Relaxed structures: C2/m Ni3Sn4(001) on P-4m2 InGaAs2(100) [zincblende (110)]

2 cells of Ni3Sn4(001) on 2 of InGaAs2(100), with [010] along [010]; the film is strained by +2.2% and −2.3% in the plane and +0.0% along its normal. The learned potential PET-MAD placed the film on the substrate, for up to three pairs of terminations. DFT then relaxed up to 6 Å on each side of the interface, with the rest of the substrate held and the rest of the film rigid, and the same atoms of each slab alone.

The interface (24 As, 12 Ga, 12 In, 18 Ni and 24 Sn atoms), relaxed in r2SCAN+rVV10:
90
Lattice="4.1287 0 0 0 11.8581 0 0 0 51.84" pbc="T T F"
As 4.125 1.472 6.714
As 4.125 7.401 6.714
Ga 2.061 2.571 7.483
Ga 2.061 8.5 7.483
In 0.001 0.029 8.949
In 0.001 5.958 8.949
As 2.063 4.346 9.143
As 2.063 10.274 9.143
As 0.002 1.565 11.12
As 0.002 7.494 11.12
Ga 2.066 2.944 11.185
Ga 2.066 8.873 11.185
In 0 0 13.221
As 2.064 4.327 13.221
In 0 5.929 13.221
As 2.064 10.256 13.221
As 0 1.602 15.285
Ga 2.064 2.965 15.285
As 0 7.531 15.285
Ga 2.064 8.893 15.285
In 0 0 17.349
As 2.064 4.327 17.349
In 0 5.929 17.349
As 2.064 10.256 17.349
As 0 1.602 19.414
Ga 2.064 2.965 19.414
As 0 7.531 19.414
Ga 2.064 8.893 19.414
In 0 0 21.478
As 2.064 4.327 21.478
In 0 5.929 21.478
As 2.064 10.256 21.478
As 0 1.602 23.542
Ga 2.064 2.965 23.542
As 0 7.531 23.542
Ga 2.064 8.893 23.542
In 4.121 0.016 25.636
As 2.066 4.349 25.574
In 4.128 5.945 25.636
As 2.055 10.277 25.574
Ga 2.077 2.988 27.616
Ga 2.037 8.917 27.616
As 0.022 1.627 27.708
As 4.091 7.556 27.708
As 2.091 4.372 29.634
As 2.015 10.302 29.634
In 3.976 0.158 29.893
In 0.13 6.088 29.893
Sn 1.253 3.003 31.845
Sn 2.848 8.932 31.845
Ni 3.364 1.427 32.1
Ni 0.737 7.356 32.1
Sn 2.85 5.83 32.62
Sn 1.251 11.758 32.62
Ni 3.181 3.507 33.507
Ni 0.919 9.436 33.507
Sn 3.16 1.204 34.604
Sn 0.939 7.133 34.604
Sn 1.061 3.917 35.069
Sn 3.038 9.846 35.069
Ni 3.078 5.551 35.261
Ni 1.021 11.48 35.261
Ni 1.017 5.914 36.895
Ni 3.082 11.843 36.895
Sn 1.018 1.672 37.021
Sn 3.082 7.601 37.021
Sn 3.082 4.419 37.629
Sn 1.017 10.348 37.629
Ni 3.082 2.129 38.583
Ni 1.018 8.058 38.583
Sn 1.017 5.771 39.536
Sn 3.082 11.7 39.536
Sn 1.018 2.591 40.14
Sn 3.082 8.52 40.14
Ni 3.082 4.276 40.269
Ni 1.017 10.205 40.269
Ni 1.017 4.632 41.903
Ni 3.082 10.561 41.903
Sn 1.016 0.354 42.076
Sn 3.081 6.283 42.076
Sn 3.08 3.105 42.58
Sn 1.016 9.034 42.58
Ni 3.08 0.755 43.601
Ni 1.016 6.684 43.601
Sn 1.013 4.404 44.671
Sn 3.077 10.333 44.671
Ni 3.077 2.857 45.027
Ni 1.013 8.786 45.027
Sn 1.015 1.275 45.129
Sn 3.079 7.204 45.129

The strained slab of C2/m Ni3Sn4(001) alone (18 Ni and 24 Sn atoms), relaxed in r2SCAN+rVV10:
42
Lattice="4.1287 0 0 0 11.8581 0 0 0 26.88" pbc="T T F"
Sn 1.012 3.036 6.896
Sn 3.076 8.966 6.896
Ni 3.076 1.46 7.008
Ni 1.012 7.389 7.009
Sn 3.076 5.819 7.354
Sn 1.012 11.748 7.354
Ni 3.076 3.522 8.43
Ni 1.012 9.451 8.43
Sn 3.076 1.18 9.442
Sn 1.012 7.109 9.442
Sn 1.012 3.932 9.94
Sn 3.076 9.861 9.94
Ni 3.076 5.577 10.087
Ni 1.012 11.506 10.087
Ni 3.076 0.006 11.751
Ni 1.012 5.935 11.751
Sn 1.013 1.693 11.877
Sn 3.077 7.622 11.877
Sn 3.076 4.44 12.484
Sn 1.012 10.369 12.484
Ni 3.077 2.15 13.439
Ni 1.013 8.079 13.439
Sn 1.012 5.792 14.392
Sn 3.077 11.721 14.392
Sn 1.013 2.612 14.996
Sn 3.077 8.541 14.996
Ni 3.076 4.297 15.125
Ni 1.012 10.226 15.125
Ni 1.012 4.653 16.759
Ni 3.076 10.582 16.759
Sn 1.011 0.375 16.931
Sn 3.075 6.304 16.931
Sn 3.075 3.127 17.436
Sn 1.011 9.056 17.436
Ni 3.075 0.776 18.456
Ni 1.01 6.705 18.456
Sn 1.008 4.425 19.526
Sn 3.072 10.354 19.526
Ni 3.072 2.878 19.883
Ni 1.007 8.807 19.883
Sn 1.01 1.296 19.984
Sn 3.074 7.225 19.984

The interface (24 As, 12 Ga, 12 In, 18 Ni and 24 Sn atoms), relaxed in r2SCAN+rVV10:
90
Lattice="4.1287 0 0 0 11.8581 0 0 0 51.2" pbc="T T F"
As 2.058 4.101 6.523
As 2.058 10.031 6.523
In 4.123 5.509 7.161
In 4.123 11.438 7.161
Ga 2.066 2.978 8.723
Ga 2.066 8.907 8.723
As 0 1.605 8.77
As 0 7.534 8.77
As 2.065 4.307 10.838
As 2.065 10.236 10.838
In 0.001 5.923 10.861
In 0.001 11.852 10.861
As 0 1.602 12.911
Ga 2.064 2.965 12.911
As 0 7.531 12.911
Ga 2.064 8.893 12.911
In 0 0 14.975
As 2.064 4.327 14.975
In 0 5.929 14.975
As 2.064 10.256 14.975
As 0 1.602 17.039
Ga 2.064 2.965 17.039
As 0 7.531 17.039
Ga 2.064 8.893 17.039
In 0 0 19.104
As 2.064 4.327 19.104
In 0 5.929 19.104
As 2.064 10.256 19.104
As 0 1.602 21.168
Ga 2.064 2.965 21.168
As 0 7.531 21.168
Ga 2.064 8.893 21.168
In 0 0 23.233
As 2.064 4.327 23.233
In 0 5.929 23.233
As 2.064 10.256 23.233
As 0.005 1.582 25.328
Ga 2.079 2.944 25.267
As 4.118 7.511 25.328
Ga 2.044 8.873 25.266
As 2.151 4.321 27.304
As 1.967 10.25 27.304
In 0.087 5.919 27.422
In 4.032 11.848 27.421
Ga 2.077 2.989 29.358
Ga 2.036 8.918 29.358
As 0.12 1.522 29.571
As 3.993 7.452 29.571
Sn 1.255 4.711 31.42
Sn 2.855 10.64 31.421
Ni 0.736 0.414 31.576
Ni 3.375 6.343 31.576
Sn 2.872 1.949 32.229
Sn 1.238 7.878 32.229
Ni 3.245 4.293 33.083
Ni 0.865 10.222 33.083
Sn 0.935 0.65 34.145
Sn 3.175 6.579 34.145
Sn 1.102 3.871 34.634
Sn 3.007 9.8 34.634
Ni 3.088 2.225 34.851
Ni 1.021 8.154 34.851
Ni 1.022 1.862 36.462
Ni 3.087 7.791 36.462
Sn 3.087 0.175 36.588
Sn 1.023 6.104 36.588
Sn 3.087 3.357 37.196
Sn 1.022 9.286 37.196
Ni 3.087 5.647 38.15
Ni 1.023 11.576 38.15
Sn 1.022 2.005 39.103
Sn 3.087 7.934 39.103
Sn 1.023 5.185 39.707
Sn 3.088 11.114 39.707
Ni 3.087 3.5 39.836
Ni 1.022 9.429 39.836
Ni 1.022 3.144 41.47
Ni 3.087 9.073 41.47
Sn 3.086 1.492 41.643
Sn 1.021 7.421 41.643
Sn 3.086 4.67 42.147
Sn 1.021 10.599 42.147
Ni 1.021 1.091 43.168
Ni 3.085 7.021 43.168
Sn 1.018 3.371 44.238
Sn 3.082 9.3 44.238
Ni 3.082 4.919 44.594
Ni 1.018 10.848 44.594
Sn 3.084 0.572 44.696
Sn 1.02 6.501 44.696
